Relaxed structures from a DFT study of a Si dangling bond (backed by two Si and one O) near the interface of HfO2/SiO2 on Si(001)

They can include metastable forms and reference structures, such as a clean host or a free molecule. Learned potentials proposed many of the starting structures, and made any amorphous part.

A reaction's end (H5Hf33O130Si122, charge -1), relaxed in r2SCAN:
290
Lattice="10.8885 0 0 0 10.8885 0 1.0762 -0.3654 37.9438" pbc="T T T"
O 2.862 2.727 0.113
O 8.325 8.11 0.166
Si 4.04 3.854 0.276
Si 9.467 9.268 0.25
Si 1.601 1.733 0.408
Si 2.01 7.048 0.367
Si 4.109 9.384 0.407
Si 7.207 6.973 0.485
Si 7.517 1.797 0.56
Si 9.188 3.578 0.594
Si 0.248 8.149 1.531
Si 2.833 0.05 1.602
Si 5.68 2.78 1.643
Si 8.491 0.018 1.704
Si 3.036 5.461 1.708
Si 5.641 8.195 1.732
Si 0.111 2.766 1.842
Si 8.315 5.386 1.784
Si 4.277 1.377 2.968
Si 9.79 6.796 2.988
Si 1.536 9.531 2.99
Si 7.041 9.573 3.039
Si 6.934 4.105 3.149
Si 1.57 4.157 3.063
Si 4.35 6.802 3.119
Si 9.792 1.294 3.183
Si 5.636 0.027 4.377
Si 2.936 2.737 4.372
Si 8.357 2.707 4.431
Si 0.222 5.492 4.429
Si 2.918 8.188 4.377
Si 8.409 8.167 4.365
Si 5.652 5.467 4.528
Si 0.263 10.837 4.488
Si 1.614 1.371 5.788
Si 6.989 1.364 5.774
Si 4.258 4.081 5.8
Si 9.743 4.094 5.766
Si 1.574 6.845 5.777
Si 7.063 6.837 5.803
Si 4.29 9.541 5.756
Si 9.741 9.499 5.793
Si 8.367 0 7.112
Si 0.221 2.733 7.129
Si 5.647 2.729 7.136
Si 2.914 5.472 7.132
Si 5.662 8.191 7.137
Si 2.958 0.012 7.159
Si 8.405 5.451 7.159
Si 0.212 8.158 7.162
Si 4.322 1.376 8.521
Si 9.722 1.368 8.474
Si 1.568 4.117 8.496
Si 7.014 4.083 8.493
Si 4.293 6.809 8.496
Si 9.753 6.808 8.541
Si 1.576 9.523 8.504
Si 7.03 9.549 8.502
Si 11.061 -0.016 9.824
Si 2.969 2.784 9.834
Si 5.698 0.023 9.876
Si 8.359 2.713 9.861
Si 5.66 5.446 9.851
Si 11.106 5.445 9.896
Si 2.944 8.168 9.875
Si 8.374 8.186 9.876
Si 1.57 1.382 11.069
Si 9.693 4.087 11.215
Si 6.996 6.819 11.215
Si 4.356 9.53 11.207
Si 7.034 1.361 11.295
Si 4.333 4.109 11.264
Si 1.579 6.813 11.256
Si 9.714 9.547 11.266
Si 2.964 0.083 12.407
Si 11.082 2.651 12.443
Si 2.97 5.485 12.618
Si 8.337 5.48 12.582
Si 5.686 8.171 12.638
Si 11.081 8.171 12.601
Si 8.341 -0.029 12.708
Si 5.687 2.735 12.662
Si 1.543 4.027 13.728
Si 1.66 9.597 13.745
Si 4.285 1.31 13.932
Si 9.792 1.348 13.941
Si 7.037 4.125 14.03
Si 9.71 6.822 13.955
Si 4.243 6.904 14.044
Si 6.999 9.488 14.158
H 1.365 6.529 14.533
Si 2.624 2.502 15.066
Si 11.17 5.41 15.072
Si 0.561 0.183 15.163
Si 8.827 3.071 15.19
Si 3.267 8.752 15.212
Si 5.082 10.392 15.238
Si 5.852 5.762 15.301
Si 8.22 7.845 15.46
O 1.587 1.366 15.639
O 9.929 4.177 15.62
O 7.029 6.781 15.799
O 3.063 3.316 16.412
H 0.79 5.694 16.42
O 8.224 2.262 16.501
H 5.37 -0.05 16.634
O 11.189 10.239 16.566
O 5.119 5.369 16.712
O 2.493 8.65 16.695
O 8.89 8.104 16.96
Si 1.275 9.348 17.525
Si 7.891 2.726 18.001
Si 2.599 3.374 17.954
O 6.494 3.546 17.955
O 1.083 3.963 18.133
Si 5.317 4.639 18.122
O 9.985 5.918 18.058
Si 9.768 7.514 18.193
O 11.212 8.243 18.235
O 2.692 1.886 18.568
O 9.244 3.461 18.556
O 3.836 4.195 18.649
Si 10.511 4.5 18.65
O 1.947 10.245 18.704
O 7.494 1.476 18.934
O 5.929 5.591 19.294
Si 2.062 0.754 19.507
O 8.989 7.781 19.638
O 0.564 1.287 19.884
O 6.67 10.08 19.983
Si 7.538 0.556 20.24
O 10.741 4.756 20.234
O 9.126 0.255 20.479
Si 6.376 5.196 20.798
O 2.92 0.585 20.871
Si 10.398 1.043 21.054
O 7.821 4.547 21.092
Si 9.185 8.005 21.227
Hf 5.996 8.802 21.294
O 5.278 4.163 21.441
O 6.368 6.665 21.516
O 7.058 1.235 21.624
O 10.345 8.968 21.624
O 3.245 5.769 21.668
Hf 9.716 4.477 21.811
O 10.035 2.425 21.906
O 4.146 8.242 21.906
O 9.316 6.591 22.083
O 7.84 8.575 22.062
O 2.836 3.155 22.167
Si 3.88 4.373 22.188
O 1.544 7.71 22.156
O 11.071 0.298 22.334
Si 3.006 7.194 22.375
O 5.399 10.278 22.566
Hf 3.131 1.044 22.77
Hf 0.691 9.248 23.131
O 11.282 4.826 23.152
Hf 7.573 6.636 23.325
O 2.587 9.967 23.294
Hf 6.572 0.862 23.51
O 4.89 1.959 23.57
O 1.589 1.827 23.745
O 6.46 5.008 23.825
Hf 10.432 1.555 23.946
O 3.834 4.603 23.85
O 8.403 1.989 24
O 8.851 4.875 23.961
O 3.336 7.209 24.052
O 5.873 7.614 24.053
Hf 4.441 9.198 24.116
Hf 1.838 3.84 24.172
Hf 10.421 6.044 24.728
O 11.455 7.841 24.666
O 10.628 10.617 24.731
O 8.718 7.46 24.786
O 6.218 10.157 24.88
Hf 7.499 3.613 25.01
Hf 5.032 5.927 24.985
O 3.714 0.344 25.066
O 10.99 3.08 25.26
O 6.571 1.68 25.533
O 1.369 5.49 25.47
Hf 4.532 2.205 25.706
O 2.71 3.023 25.903
O 5.582 4.017 25.94
Hf 2.151 7.326 26.008
O 3.71 8.78 26.026
O 6.69 6.282 26.33
O 3.752 6.029 26.51
O 8.599 9.777 26.518
O 9.78 6.005 26.607
Hf 6.818 -0.231 26.74
Hf 8.291 7.593 26.777
Hf 10.518 10.43 26.783
O 1.451 0.784 26.85
O 7.988 3.764 26.907
O 1.276 9.13 26.868
Hf 3.019 10.483 26.899
O 9.918 1.46 27.035
Hf 0.933 2.724 27.152
O 4.684 0.908 27.352
O 6.483 8.836 27.552
Hf 6.502 4.923 27.892
O 9.967 7.953 28.017
O 1.939 6.914 28.07
O 7.258 1.143 28.183
O 10.382 3.922 28.2
O 2.23 3.803 28.319
Hf 8.869 2.503 28.375
O 4.894 3.687 28.468
Hf 3.374 5.481 28.494
O 8.017 6.178 28.55
Hf 9.949 5.863 28.745
O 5.216 6.404 28.848
O 2.769 9.727 28.866
O 10.613 10.342 28.87
Hf 0.828 8.52 28.973
Hf 5.588 1.887 29.199
O 0.917 1.876 29.348
O 7.291 3.475 29.403
Hf 5.755 8.344 29.382
O 5.401 10.502 29.664
O 3.717 1.517 29.893
O 11.062 6.944 30.109
Hf 2.348 2.981 30.198
O 9.27 1.886 30.27
O 2.894 5.123 30.38
O 7.371 8.217 30.362
Hf 3.596 10.374 30.521
Hf 10.891 0.497 30.58
O 9.53 4.67 30.738
O 4.398 8.484 30.887
O 0.914 9.369 30.882
O 5.843 2.507 31.235
Hf 7.92 3.25 31.391
O 1.934 0.863 31.602
O 1.047 3.694 31.653
Si 7.702 8.411 31.931
Si 10.568 4.509 31.957
O 3.496 3.388 32.067
O 7.063 4.934 32.069
Hf 11.157 7.874 32.135
O 9.164 7.849 32.189
O 9.873 0.098 32.272
O 2.387 7.218 32.253
O 7.455 9.957 32.308
Si 4.823 2.603 32.51
Hf 2.505 5.19 32.459
O 7.8 1.711 32.621
O 11.227 5.821 32.618
O 6.495 7.595 32.749
O 3.197 9.842 32.697
Si 8.4 0.252 32.919
O 4.248 1.119 32.875
O 4.717 5.95 32.939
Si 2.734 0.48 32.991
Hf 4.046 7.958 32.955
O 9.75 3.598 33.06
Si 6.367 5.943 33.088
O 5.434 3.316 33.842
O 11.183 8.727 33.922
O 1.912 0.782 34.31
O 2.431 5.206 34.418
O 8.253 0.071 34.541
O 7.177 5.84 34.5
Si 9.972 3.443 34.724
O 3.404 7.624 34.809
O 11.498 2.887 35.058
O 8.774 2.516 35.245
O 9.246 7.471 35.226
O 3.476 2.543 35.313
O 9.628 4.919 35.272
Si 1.946 1.96 35.44
Si 5.104 2.799 35.373
Si 2.432 6.46 35.44
Si 10.742 8.144 35.356
O 6.188 1.568 35.513
Si 8.475 6.065 35.469
Si 7.802 1.245 35.557
O 11.81 6.984 35.715
O 5.435 3.809 36.608
O 10.8 9.228 36.592
O 1.857 1.27 36.9
O 2.859 5.893 36.9
O 7.855 5.998 36.965
O 8.154 0.785 37.053
H 5.833 9.59 37.137
H 10.742 3.629 37.203
O 4.106 7.882 37.865

A reaction's end (H5Hf33O130Si122, charge -1), relaxed in r2SCAN:
290
Lattice="10.8885 0 0 0 10.8885 0 1.0762 -0.3654 37.9438" pbc="T T T"
O 2.867 2.741 0.102
O 8.331 8.118 0.157
Si 9.472 9.278 0.249
Si 4.047 3.866 0.271
Si 1.607 1.746 0.408
Si 2.016 7.065 0.365
Si 4.112 9.398 0.4
Si 7.213 6.982 0.484
Si 7.522 1.809 0.56
Si 9.193 3.59 0.59
Si 0.254 8.162 1.53
Si 2.841 0.063 1.601
Si 5.686 2.793 1.64
Si 8.497 0.03 1.7
Si 3.049 5.48 1.698
Si 5.644 8.207 1.724
Si 0.118 2.782 1.839
Si 8.323 5.398 1.783
Si 4.284 1.391 2.966
Si 1.582 4.18 3.048
Si 9.798 6.809 2.987
Si 1.543 9.544 2.989
Si 7.044 9.584 3.031
Si 6.941 4.116 3.147
Si 4.359 6.816 3.117
Si 9.8 1.306 3.178
Si 5.645 0.038 4.372
Si 8.365 2.717 4.428
Si 2.943 2.763 4.358
Si 0.239 5.507 4.423
Si 2.929 8.202 4.375
Si 8.413 8.182 4.357
Si 0.27 -0.037 4.484
Si 5.661 5.48 4.526
Si 1.622 1.399 5.766
Si 6.995 1.374 5.774
Si 4.267 4.095 5.796
Si 9.759 4.106 5.752
Si 1.585 6.861 5.776
Si 7.071 6.852 5.796
Si 9.744 9.51 5.786
Si 4.3 9.555 5.754
Si 8.371 0.007 7.112
Si 2.967 0.053 7.126
Si 0.226 2.741 7.123
Si 5.658 2.744 7.13
Si 2.934 5.494 7.129
Si 8.428 5.465 7.131
Si 0.221 8.181 7.149
Si 5.665 8.195 7.134
Si 4.327 1.391 8.514
Si 9.725 1.374 8.475
Si 1.578 4.129 8.479
Si 7.042 4.103 8.463
Si 4.303 6.824 8.512
Si 9.764 6.821 8.522
Si 1.58 9.579 8.459
Si 7.034 9.553 8.505
Si 11.065 -0.012 9.811
Si 8.35 2.719 9.834
Si 2.964 2.79 9.824
Si 5.68 5.454 9.84
Si 2.945 8.216 9.831
Si 5.691 0.028 9.874
Si 11.108 5.452 9.872
Si 8.386 8.18 9.875
Si 1.573 1.38 11.065
Si 4.371 4.086 11.224
Si 9.69 4.089 11.181
Si 7.003 6.82 11.22
Si 1.567 6.878 11.17
Si 4.351 9.522 11.202
Si 7.038 1.361 11.288
Si 9.719 9.547 11.27
Si 3.629 6.171 11.971
Si 2.973 0.091 12.398
Si 11.022 2.614 12.402
Si 5.681 2.728 12.644
Si 8.359 5.468 12.559
Si 5.695 8.185 12.64
Si 11.113 8.178 12.579
Si 8.344 -0.031 12.701
H 2.347 4.821 13.131
Si 1.674 9.61 13.747
Si 1.397 3.907 13.808
Si 4.283 1.323 13.925
Si 9.78 1.331 13.943
Si 9.734 6.825 13.933
Si 7.004 4.14 14
Si 4.272 6.978 14.087
Si 7.027 9.501 14.161
Si 2.611 2.451 15.104
Si 10.88 5.18 15.107
Si 0.55 0.161 15.178
Si 8.691 2.983 15.186
Si 3.298 8.807 15.232
Si 5.116 10.425 15.237
Si 5.863 5.791 15.294
Si 8.248 7.864 15.461
O 1.612 1.295 15.704
O 9.764 4.115 15.744
O 7.084 6.763 15.787
H 0.805 5.801 16.178
O 3.066 3.299 16.425
O 8.128 2.198 16.514
H 5.387 -0.017 16.636
O 11.148 10.206 16.569
O 5.135 5.393 16.709
O 2.492 8.679 16.703
O 8.915 8.1 16.966
Si 1.266 9.358 17.535
Si 7.842 2.712 18.014
Si 2.588 3.388 17.961
O 6.453 3.541 17.966
O 10.014 5.908 18.019
O 1.055 3.967 18.08
Si 5.301 4.662 18.121
Si 9.786 7.504 18.198
O 11.231 8.231 18.253
O 9.21 3.455 18.523
O 2.689 1.921 18.616
O 3.807 4.246 18.639
Si 10.487 4.482 18.642
O 1.926 10.278 18.702
O 7.456 1.48 18.968
O 5.925 5.599 19.299
Si 2.051 0.771 19.529
O 9.002 7.744 19.64
O 11.442 1.305 19.904
O 6.664 10.066 19.994
O 10.72 4.726 20.221
Si 7.529 0.542 20.259
O 9.123 0.251 20.467
Si 6.371 5.193 20.801
O 2.908 0.575 20.887
Si 10.384 1.04 21.065
O 7.817 4.542 21.088
Si 9.189 7.992 21.229
Hf 5.99 8.793 21.311
O 5.272 4.157 21.438
O 6.365 6.659 21.523
O 7.065 1.214 21.649
O 10.349 8.959 21.613
O 3.239 5.76 21.671
Hf 9.709 4.468 21.82
O 10.017 2.419 21.919
O 4.137 8.234 21.9
O 9.318 6.581 22.089
O 7.844 8.564 22.061
O 2.837 3.146 22.174
Si 3.878 4.366 22.193
O 1.537 7.699 22.162
O 11.048 0.288 22.344
Si 3 7.186 22.378
O 5.389 10.273 22.579
Hf 3.132 1.035 22.787
O 11.28 4.816 23.15
Hf 0.683 9.24 23.134
Hf 7.572 6.631 23.332
O 2.577 9.956 23.3
Hf 6.567 0.85 23.532
O 4.891 1.957 23.582
O 1.582 1.817 23.746
O 6.458 5.004 23.825
O 3.831 4.599 23.853
Hf 10.425 1.545 23.962
O 8.397 1.98 24.015
O 8.848 4.866 23.96
O 5.87 7.612 24.049
O 3.334 7.205 24.054
Hf 4.432 9.191 24.125
Hf 1.835 3.831 24.175
Hf 10.419 6.035 24.732
O 11.451 7.832 24.669
O 10.624 10.604 24.738
O 8.717 7.454 24.789
O 6.212 10.147 24.893
Hf 7.494 3.607 25.015
Hf 5.03 5.922 24.987
O 3.709 0.338 25.064
O 10.989 3.077 25.264
O 6.568 1.672 25.548
O 1.369 5.483 25.469
Hf 4.531 2.199 25.718
O 2.707 3.014 25.904
O 5.578 4.011 25.938
Hf 2.147 7.319 26.012
O 3.707 8.773 26.032
O 6.69 6.273 26.328
O 3.75 6.023 26.511
O 8.593 9.772 26.524
O 9.78 5.998 26.61
Hf 6.809 -0.24 26.756
O 1.447 0.776 26.85
Hf 8.289 7.588 26.782
Hf 10.512 10.421 26.792
O 7.987 3.759 26.908
O 1.273 9.123 26.87
Hf 3.012 10.475 26.905
O 9.915 1.453 27.035
Hf 0.932 2.717 27.159
O 4.682 0.895 27.355
O 6.482 8.822 27.556
Hf 6.502 4.917 27.895
O 9.965 7.95 28.018
O 1.939 6.908 28.072
O 7.258 1.136 28.191
O 10.382 3.916 28.201
O 2.231 3.796 28.32
Hf 8.869 2.498 28.379
O 4.896 3.676 28.462
Hf 3.373 5.474 28.496
O 8.015 6.176 28.55
Hf 9.947 5.857 28.75
O 5.217 6.394 28.849
O 2.765 9.725 28.868
O 10.611 10.337 28.875
Hf 0.827 8.515 28.978
Hf 5.589 1.882 29.206
O 0.918 1.87 29.345
O 7.293 3.473 29.404
Hf 5.755 8.335 29.388
O 5.403 10.494 29.663
O 3.718 1.512 29.894
O 11.062 6.938 30.108
Hf 2.348 2.975 30.201
O 9.273 1.885 30.271
O 2.896 5.115 30.381
O 7.372 8.211 30.364
Hf 3.597 10.369 30.523
Hf 10.893 0.493 30.586
O 9.531 4.67 30.734
O 4.394 8.477 30.885
O 0.913 9.364 30.884
O 5.842 2.507 31.234
Hf 7.921 3.249 31.396
O 1.935 0.861 31.602
O 1.046 3.689 31.652
Si 7.704 8.406 31.935
Si 10.568 4.507 31.955
O 3.494 3.383 32.068
O 7.063 4.934 32.067
Hf 11.159 7.871 32.142
O 9.165 7.842 32.189
O 9.872 0.096 32.273
O 2.388 7.213 32.252
O 7.457 9.953 32.309
Si 4.823 2.6 32.511
Hf 2.506 5.186 32.464
O 7.798 1.706 32.617
O 11.228 5.817 32.618
O 3.197 9.839 32.694
O 6.493 7.592 32.75
Si 8.4 0.249 32.922
O 4.251 1.113 32.869
O 4.717 5.946 32.94
Si 2.735 0.477 32.992
Hf 4.047 7.955 32.958
O 9.745 3.596 33.054
Si 6.367 5.939 33.091
O 5.438 3.315 33.839
O 11.183 8.729 33.921
O 1.915 0.78 34.31
O 2.432 5.207 34.42
O 8.253 0.071 34.542
O 7.179 5.838 34.499
Si 9.972 3.443 34.722
O 3.403 7.625 34.806
O 11.499 2.886 35.047
O 8.772 2.517 35.237
O 9.247 7.473 35.22
O 3.478 2.546 35.303
O 9.631 4.922 35.263
Si 1.948 1.962 35.438
Si 5.106 2.801 35.373
Si 2.431 6.461 35.443
Si 10.742 8.148 35.357
O 6.188 1.568 35.51
Si 8.478 6.067 35.469
Si 7.802 1.246 35.559
O 11.808 6.984 35.708
O 5.441 3.816 36.6
O 10.805 9.234 36.587
O 1.862 1.277 36.898
O 2.861 5.901 36.901
O 7.862 6 36.965
O 8.158 0.792 37.053
H 5.835 9.606 37.13
H 10.745 3.639 37.196
O 4.105 7.901 37.851

A reaction's end (H5Hf33O130Si122, charge -1), relaxed in r2SCAN:
290
Lattice="10.8885 0 0 0 10.8885 0 1.0762 -0.3654 37.9438" pbc="T T T"
O 2.857 2.736 0.115
O 8.32 8.117 0.165
Si 9.465 9.273 0.248
Si 4.038 3.859 0.274
Si 1.597 1.738 0.408
Si 2.007 7.054 0.366
Si 4.105 9.392 0.405
Si 7.203 6.978 0.482
Si 7.515 1.802 0.559
Si 9.185 3.583 0.592
Si 0.245 8.154 1.53
Si 2.83 0.057 1.602
Si 5.678 2.786 1.641
Si 8.489 0.024 1.702
Si 3.034 5.469 1.708
Si 5.637 8.202 1.729
Si 0.107 2.771 1.841
Si 8.31 5.392 1.781
Si 4.274 1.384 2.966
Si 9.785 6.801 2.984
Si 1.533 9.538 2.989
Si 7.037 9.579 3.036
Si 6.931 4.111 3.148
Si 1.565 4.164 3.059
Si 4.347 6.811 3.118
Si 9.788 1.301 3.183
Si 5.633 0.034 4.374
Si 2.933 2.746 4.368
Si 8.354 2.714 4.432
Si 0.215 5.497 4.424
Si 2.916 8.195 4.377
Si 8.407 8.174 4.36
Si 0.261 -0.043 4.486
Si 5.65 5.475 4.526
Si 1.611 1.381 5.784
Si 6.984 1.371 5.775
Si 4.254 4.09 5.796
Si 9.737 4.101 5.768
Si 7.062 6.845 5.8
Si 1.566 6.851 5.77
Si 9.738 9.506 5.789
Si 4.288 9.55 5.758
Si 8.365 0.006 7.109
Si 0.219 2.74 7.13
Si 5.641 2.739 7.134
Si 2.907 5.48 7.126
Si 5.665 8.199 7.135
Si 2.956 0.026 7.157
Si 8.398 5.46 7.162
Si 0.209 8.164 7.157
Si 4.318 1.39 8.522
Si 9.72 1.371 8.472
Si 1.566 4.125 8.495
Si 7.002 4.093 8.497
Si 4.289 6.816 8.482
Si 9.749 6.818 8.541
Si 1.572 9.534 8.492
Si 7.033 9.554 8.504
Si 11.059 -0.014 9.823
Si 2.961 2.792 9.842
Si 5.699 0.036 9.867
Si 8.358 2.724 9.853
Si 5.641 5.457 9.854
Si 11.103 5.454 9.893
Si 2.949 8.184 9.853
Si 8.37 8.188 9.886
Si 1.56 1.387 11.072
Si 9.691 4.097 11.208
Si 1.589 6.832 11.231
Si 6.983 6.818 11.219
Si 4.356 9.542 11.192
Si 7.035 1.373 11.285
Si 4.317 4.12 11.284
Si 9.716 9.548 11.277
Si 2.968 0.09 12.396
Si 11.094 2.686 12.442
Si 2.951 5.507 12.623
Si 8.354 5.494 12.578
Si 5.682 8.192 12.627
Si 11.098 8.169 12.595
Si 8.341 -0.016 12.701
Si 5.69 2.744 12.66
Si 1.67 9.61 13.745
Si 1.465 4.117 13.765
Si 4.276 1.33 13.92
Si 9.804 1.357 13.923
Si 7.041 4.134 14.027
Si 9.793 6.755 13.955
Si 4.253 6.924 14.042
Si 7.016 9.489 14.148
Si 2.612 2.556 15.037
Si 0.571 0.203 15.158
Si 8.784 3.019 15.199
Si 3.289 8.783 15.215
Si 5.101 10.414 15.225
Si 11.062 5.309 15.314
Si 5.867 5.78 15.297
Si 8.278 7.835 15.428
O 1.584 1.405 15.608
O 9.862 4.123 15.733
O 7.065 6.788 15.763
O 3.089 3.321 16.401
O 8.206 2.2 16.508
H 5.373 -0.041 16.63
O 11.215 10.268 16.569
O 5.131 5.426 16.719
O 2.52 8.679 16.701
O 8.922 8.099 16.941
Si 1.295 9.371 17.529
Si 2.608 3.383 17.936
O 6.492 3.553 17.886
Si 7.884 2.729 17.994
O 10.03 5.923 18.038
O 1.085 3.965 18.1
Si 5.323 4.643 18.103
Si 9.801 7.519 18.176
O 11.234 8.267 18.238
O 9.237 3.475 18.53
O 2.705 1.902 18.566
O 3.841 4.212 18.632
Si 10.519 4.497 18.641
O 1.969 10.263 18.71
O 7.471 1.525 18.971
H 5.067 8.45 19.122
O 5.948 5.56 19.296
H 5.088 7.723 19.331
Si 2.082 0.773 19.515
O 9.01 7.772 19.618
O 0.586 1.307 19.894
O 6.688 10.117 19.992
O 10.744 4.736 20.225
Si 7.553 0.585 20.26
O 9.144 0.282 20.462
Si 6.377 5.174 20.809
O 2.943 0.594 20.873
Si 10.415 1.054 21.057
O 7.824 4.533 21.102
Si 9.184 7.999 21.212
Hf 5.981 8.797 21.251
O 5.274 4.142 21.441
O 6.35 6.649 21.512
O 7.086 1.253 21.65
O 10.335 8.967 21.626
O 3.261 5.77 21.668
Hf 9.725 4.478 21.815
O 10.047 2.428 21.918
O 4.153 8.245 21.965
O 7.824 8.558 22.026
O 9.314 6.587 22.069
O 2.828 3.155 22.171
Si 3.88 4.366 22.192
O 1.548 7.706 22.153
O 11.078 0.296 22.334
Si 3.006 7.185 22.393
O 5.402 10.279 22.553
Hf 3.135 1.038 22.782
Hf 0.688 9.244 23.13
O 11.29 4.832 23.151
Hf 7.569 6.633 23.317
O 2.581 9.966 23.297
Hf 6.569 0.855 23.517
O 4.891 1.961 23.573
O 1.591 1.824 23.753
O 6.464 5.003 23.823
O 3.836 4.596 23.853
Hf 10.434 1.549 23.953
O 8.408 1.983 24.013
O 8.855 4.871 23.954
O 3.329 7.19 24.066
O 5.878 7.6 24.067
Hf 4.45 9.184 24.099
Hf 1.839 3.836 24.177
Hf 10.421 6.039 24.731
O 11.456 7.833 24.664
O 10.627 10.606 24.729
O 8.716 7.453 24.781
O 6.219 10.146 24.877
Hf 7.504 3.608 25.01
Hf 5.036 5.918 24.992
O 3.715 0.347 25.06
O 10.989 3.08 25.261
O 6.571 1.671 25.537
O 1.367 5.484 25.478
Hf 4.534 2.201 25.71
O 2.711 3.02 25.907
O 5.586 4.011 25.939
Hf 2.154 7.321 26.008
O 3.709 8.778 26.015
O 6.694 6.272 26.335
O 3.754 6.022 26.515
O 8.598 9.77 26.517
O 9.775 5.998 26.608
Hf 6.815 -0.239 26.739
O 1.45 0.777 26.845
Hf 8.29 7.586 26.775
Hf 10.518 10.422 26.783
O 7.991 3.756 26.907
O 1.276 9.123 26.866
Hf 3.019 10.476 26.891
O 9.919 1.453 27.032
Hf 0.935 2.718 27.154
O 4.685 0.898 27.351
O 6.482 8.828 27.551
Hf 6.504 4.915 27.895
O 9.969 7.947 28.015
O 1.943 6.91 28.073
O 7.259 1.133 28.183
O 10.383 3.915 28.2
O 2.23 3.798 28.322
Hf 8.871 2.495 28.373
O 4.896 3.676 28.466
Hf 3.375 5.475 28.495
O 8.018 6.172 28.554
Hf 9.949 5.857 28.745
O 5.219 6.395 28.851
O 2.77 9.723 28.86
O 10.614 10.336 28.87
Hf 0.83 8.514 28.971
Hf 5.59 1.877 29.2
O 0.919 1.869 29.346
O 7.293 3.466 29.402
Hf 5.756 8.337 29.382
O 5.402 10.495 29.665
O 3.718 1.511 29.894
O 11.062 6.939 30.108
Hf 2.35 2.974 30.199
O 9.272 1.88 30.269
O 2.897 5.116 30.383
O 7.373 8.215 30.36
Hf 3.594 10.367 30.517
Hf 10.893 0.492 30.579
O 9.532 4.665 30.737
O 4.396 8.477 30.884
O 0.92 9.363 30.88
O 5.844 2.5 31.235
Hf 7.922 3.244 31.39
O 1.937 0.859 31.602
O 1.048 3.688 31.654
Si 7.705 8.406 31.93
Si 10.57 4.505 31.956
O 3.497 3.381 32.068
O 7.064 4.928 32.067
Hf 11.16 7.869 32.133
O 9.166 7.843 32.188
O 9.875 0.092 32.272
O 2.388 7.213 32.253
O 7.457 9.952 32.31
Si 4.825 2.597 32.51
Hf 2.507 5.185 32.46
O 7.803 1.706 32.621
O 11.229 5.816 32.617
O 6.496 7.59 32.746
O 3.199 9.837 32.696
Si 8.403 0.247 32.919
O 4.251 1.114 32.878
O 4.718 5.945 32.938
Si 2.737 0.475 32.99
Hf 4.048 7.954 32.952
O 9.75 3.595 33.06
Si 6.368 5.938 33.086
O 5.437 3.313 33.841
O 11.185 8.724 33.919
O 1.914 0.779 34.31
O 2.433 5.203 34.419
O 8.256 0.068 34.542
O 7.18 5.836 34.497
Si 9.973 3.441 34.724
O 3.407 7.621 34.807
O 11.5 2.885 35.056
O 8.775 2.514 35.245
O 9.248 7.469 35.224
O 3.478 2.54 35.313
O 9.629 4.918 35.271
Si 1.947 1.958 35.437
Si 5.106 2.798 35.372
Si 2.434 6.458 35.439
Si 10.744 8.143 35.353
O 6.189 1.567 35.513
Si 8.476 6.064 35.466
Si 7.803 1.243 35.557
O 11.812 6.984 35.714
O 5.436 3.809 36.607
O 10.8 9.228 36.589
O 1.857 1.271 36.899
O 2.861 5.895 36.901
O 7.854 6.001 36.962
O 8.154 0.785 37.053
H 5.827 9.598 37.135
H 10.741 3.633 37.2
O 4.1 7.891 37.863
